Si4NbC3N2 (R-3m)

This crystal was modelled from Ti4NbC3N2 (R-3m; itself a constructed crystal) by replacing Ti by Si.

Method
Structure relaxed by r2SCAN in the program VASP. Relaxed separately: PBEsol (VASP) and the machine-learned potential SevenNet-0.

Computing times, on virtual CPUs of a shared Intel Xeon server
Method | k-points | One run
r2SCAN (VASP) | 14×14×14 | 4.2 min on 4 CPUs
PBEsol (VASP) | 14×14×14 | 3.3 min on 2 CPUs
SevenNet-0 | n/a | under 1 s on 1 CPU
One run is the wall time to compute the 10-atom cell from scratch, at fixed geometry with those k-points, plus any analysis of its bands, orbitals and charges, which differs between methods.

A machine-learned potential finds that this structure, once disturbed, distorts and gains at least 271 meV per atom. The formation energy's elemental references include diamond-cubic C. The density of states is a broadened average over interpolated bands, and can be 20% or more from the value at the Fermi level itself.

Properties
Formation energy (eV/atom): r2SCAN gives −0.017, PBEsol gives −0.107, SevenNet-0 gives −0.094
Volume per atom (Å³): r2SCAN gives 9.01, PBEsol gives 8.95, SevenNet-0 gives 9.08
Bulk modulus (GPa): SevenNet-0 gives 323
Density of states at E_F (states/eV per atom): r2SCAN gives 0.21, PBEsol gives 0.25

It has no band gap in r2SCAN.

Stability
At 0 K, SevenNet-0 finds it unstable, with imaginary vibration at the zone centre (down to 194i cm⁻¹).

Structure
The crystal is trigonal (R-3m). Its primitive cell in POSCAR format:
Si4NbC3N2
1.0
1.4413 2.4964 0
-1.4413 2.4964 0
0 -1.6642 12.5189
C N Si Nb
3 2 4 1
Direct
0.5 0.5 0.5
0.2884 0.2884 0.8653
0.7116 0.7116 0.1347
0.1082 0.1082 0.3246
0.8918 0.8918 0.6754
0.1974 0.1974 0.5922
0.8026 0.8026 0.4078
0.3994 0.3994 0.1983
0.6006 0.6006 0.8017
0 0 0